Relaxed structures: R-3m Sb(0001) on I41/amd WB(001)

3 cells of Sb(0001) on 5 of WB(001), with [1-210] along [1-10]; the film is strained by +2.0% and −1.8% in the plane and −0.2% along its normal. The learned potential PET-MAD placed the film on the substrate, for up to three pairs of terminations. DFT then relaxed up to 6 Å on each side of the interface, with the rest of the substrate held and the rest of the film rigid, and the same atoms of each slab alone.

The interface (B30Sb24W30), relaxed in r2SCAN+rVV10:
84
Lattice="3.1234 3.1234 0 -9.3701 6.2467 0 0 0 40.32" pbc="T T F"
B -1.562 3.122 7.035
B 1.561 3.122 7.035
B -7.809 6.245 7.035
B -4.686 6.245 7.035
B -1.562 6.245 7.035
W -0.001 1.559 7.521
W -6.247 4.683 7.521
W -3.124 4.683 7.521
W -0.001 4.683 7.521
W -6.247 7.806 7.521
W -1.563 3.121 9.34
W 1.561 3.121 9.34
W -7.809 6.244 9.34
W -4.686 6.244 9.34
W -1.563 6.244 9.34
B -0.002 1.56 9.972
B -6.249 4.683 9.972
B -3.126 4.683 9.972
B -0.002 4.683 9.972
B -6.249 7.807 9.972
B -1.563 1.56 11.059
B 1.561 1.56 11.059
B -4.686 4.684 11.059
B -1.563 4.684 11.059
B -4.686 7.807 11.059
W -3.125 3.122 11.755
W -0.002 3.122 11.755
W 3.121 3.122 11.755
W -6.249 6.246 11.755
W -3.125 6.246 11.755
W -1.562 1.559 13.52
W 1.558 1.563 13.523
W -4.689 4.683 13.527
W -1.566 4.688 13.526
W -4.693 7.813 13.518
B -3.127 3.121 14.232
B 0 3.123 14.23
B 3.119 3.124 14.235
B -6.257 6.253 14.226
B -3.13 6.251 14.232
B 0.002 1.558 15.306
B -6.257 4.698 15.29
B -3.131 4.691 15.299
B 0 4.678 15.296
B -6.26 7.821 15.304
W -1.56 3.116 15.938
W -4.704 6.267 15.939
W -4.693 3.129 15.961
W 1.558 3.124 15.958
W -7.812 6.249 15.957
W -6.257 4.697 17.825
W -3.131 4.692 17.75
W -0.014 1.573 17.878
W -0.008 4.69 17.881
W -6.246 7.812 17.94
B -1.579 3.138 18.195
B 1.55 3.133 18.234
B -4.677 6.239 18.201
B -7.816 6.257 18.238
B -1.554 6.235 18.254
Sb -5.438 3.946 20.32
Sb -0.437 2.002 20.559
Sb -0.107 4.794 20.76
Sb -6.029 7.616 20.754
Sb -4.241 5.859 22.137
Sb -8.299 6.76 22.364
Sb -2.36 3.956 24.431
Sb -6.518 4.995 24.416
Sb 1.778 2.94 24.452
Sb -0.623 2.217 25.966
Sb -4.787 3.258 25.966
Sb -5.828 7.422 25.966
Sb 0.058 4.661 28.225
Sb -4.106 5.702 28.225
Sb -8.271 6.743 28.225
Sb 1.814 2.905 29.711
Sb -2.35 3.946 29.711
Sb -6.515 4.987 29.711
Sb -0.583 2.18 32.034
Sb -4.747 3.221 32.034
Sb -5.789 7.386 32.034
Sb 0.133 4.586 33.533
Sb -4.032 5.627 33.533
Sb -8.196 6.668 33.533

The strained slab of R-3m Sb(0001) alone (Sb24), relaxed in r2SCAN+rVV10:
24
Lattice="3.1234 3.1234 0 -9.3701 6.2467 0 0 0 25.92" pbc="T T F"
Sb -0.923 2.484 6.5
Sb -5.088 3.526 6.5
Sb -6.128 7.69 6.5
Sb -0.218 4.902 8.021
Sb -4.383 5.943 8.021
Sb -8.546 6.984 8.021
Sb 1.554 3.127 10.324
Sb -2.611 4.169 10.324
Sb -6.775 5.21 10.324
Sb -0.861 2.417 11.836
Sb -5.026 3.459 11.836
Sb -6.067 7.623 11.836
Sb -0.18 4.862 14.095
Sb -4.345 5.903 14.095
Sb -8.509 6.944 14.095
Sb 1.576 3.106 15.581
Sb -2.589 4.147 15.581
Sb -6.753 5.188 15.581
Sb -0.822 2.381 17.904
Sb -4.986 3.422 17.904
Sb -6.027 7.587 17.904
Sb -0.106 4.787 19.403
Sb -4.27 5.828 19.403
Sb -8.435 6.869 19.403
